Relaxed structures: NaYRuH6

In NaYRuH6, every Y atom was replaced by Sc, La or Lu. Each began in the structure of NaYRuH6, and the atoms and the lattice relaxed within its symmetry.

NaYRuH6 (F-43m), relaxed in r2SCAN+SOC (our DFT code):
{"group": "F-43m", "cell": {"a": 6.994}, "sites": [["H", "24g", 0.0075, 0.25, 0.75], ["Na", "4a", 0, 0, 0], ["Ru", "4d", 0.25, 0.25, 0.75], ["Y", "4b", 0, 0, 0.5]]}

NaYRuH6 (F-43m), relaxed in TM (VASP):
{"group": "F-43m", "cell": {"a": 6.923}, "sites": [["H", "24g", 0.0026, 0.25, 0.75], ["Na", "4a", 0, 0, 0], ["Ru", "4d", 0.25, 0.25, 0.75], ["Y", "4b", 0, 0, 0.5]]}

NaScRuH6 (F-43m), relaxed in r2SCAN+SOC (our DFT code):
{"group": "F-43m", "cell": {"a": 6.731}, "sites": [["H", "24g", 0.0006, 0.25, 0.75], ["Na", "4a", 0, 0, 0], ["Ru", "4c", 0.25, 0.25, 0.25], ["Sc", "4b", 0, 0, 0.5]]}

NaScRuH6 (F-43m), relaxed in TM (VASP):
{"group": "F-43m", "cell": {"a": 6.688}, "sites": [["H", "24g", 0.0047, 0.25, 0.25], ["Na", "4a", 0, 0, 0], ["Ru", "4d", 0.25, 0.25, 0.75], ["Sc", "4b", 0, 0, 0.5]]}

NaLaRuH6 (F-43m), relaxed in r2SCAN+SOC (our DFT code):
{"group": "F-43m", "cell": {"a": 7.292}, "sites": [["H", "24g", 0.0161, 0.25, 0.75], ["La", "4b", 0, 0, 0.5], ["Na", "4a", 0, 0, 0], ["Ru", "4d", 0.25, 0.25, 0.75]]}

NaLaRuH6 (F-43m), relaxed in TM (VASP):
{"group": "F-43m", "cell": {"a": 7.225}, "sites": [["H", "24g", 0.0118, 0.25, 0.75], ["La", "4b", 0, 0, 0.5], ["Na", "4a", 0, 0, 0], ["Ru", "4d", 0.25, 0.25, 0.75]]}

NaLuRuH6 (F-43m), relaxed in r2SCAN+SOC (our DFT code):
{"group": "F-43m", "cell": {"a": 6.881}, "sites": [["H", "24g", 0.0041, 0.25, 0.25], ["Lu", "4b", 0, 0, 0.5], ["Na", "4a", 0, 0, 0], ["Ru", "4c", 0.25, 0.25, 0.25]]}

NaLuRuH6 (F-43m), relaxed in TM (VASP):
{"group": "F-43m", "cell": {"a": 6.818}, "sites": [["H", "24g", 0.0011, 0.25, 0.25], ["Lu", "4b", 0, 0, 0.5], ["Na", "4a", 0, 0, 0], ["Ru", "4d", 0.25, 0.25, 0.75]]}

NaScRuH6 (F-43m), held on the lattice of NaYRuH6, relaxed in r2SCAN (our DFT code):
{"group": "F-43m", "cell": {"a": 6.994}, "sites": [["H", "24g", 0.0072, 0.25, 0.75], ["Na", "4a", 0, 0, 0], ["Ru", "4d", 0.25, 0.25, 0.75], ["Sc", "4b", 0, 0, 0.5]]}

NaScRuH6 (F-43m), held on the lattice of NaYRuH6, relaxed in PBEsol (VASP):
{"group": "F-43m", "cell": {"a": 6.935}, "sites": [["H", "24g", 0.0045, 0.25, 0.25], ["Na", "4a", 0, 0, 0], ["Ru", "4c", 0.25, 0.25, 0.25], ["Sc", "4b", 0, 0, 0.5]]}

NaScRuH6 (F-43m), held on the lattice of NaYRuH6, relaxed in r2SCAN+SOC (our DFT code):
{"group": "F-43m", "cell": {"a": 6.994}, "sites": [["H", "24g", 0.0072, 0.25, 0.75], ["Na", "4a", 0, 0, 0], ["Ru", "4d", 0.25, 0.25, 0.75], ["Sc", "4b", 0, 0, 0.5]]}

NaScRuH6 (F-43m), held on the lattice of NaYRuH6, relaxed in TM (VASP):
{"group": "F-43m", "cell": {"a": 6.924}, "sites": [["H", "24g", 0.0022, 0.25, 0.25], ["Na", "4a", 0, 0, 0], ["Ru", "4c", 0.25, 0.25, 0.25], ["Sc", "4b", 0, 0, 0.5]]}
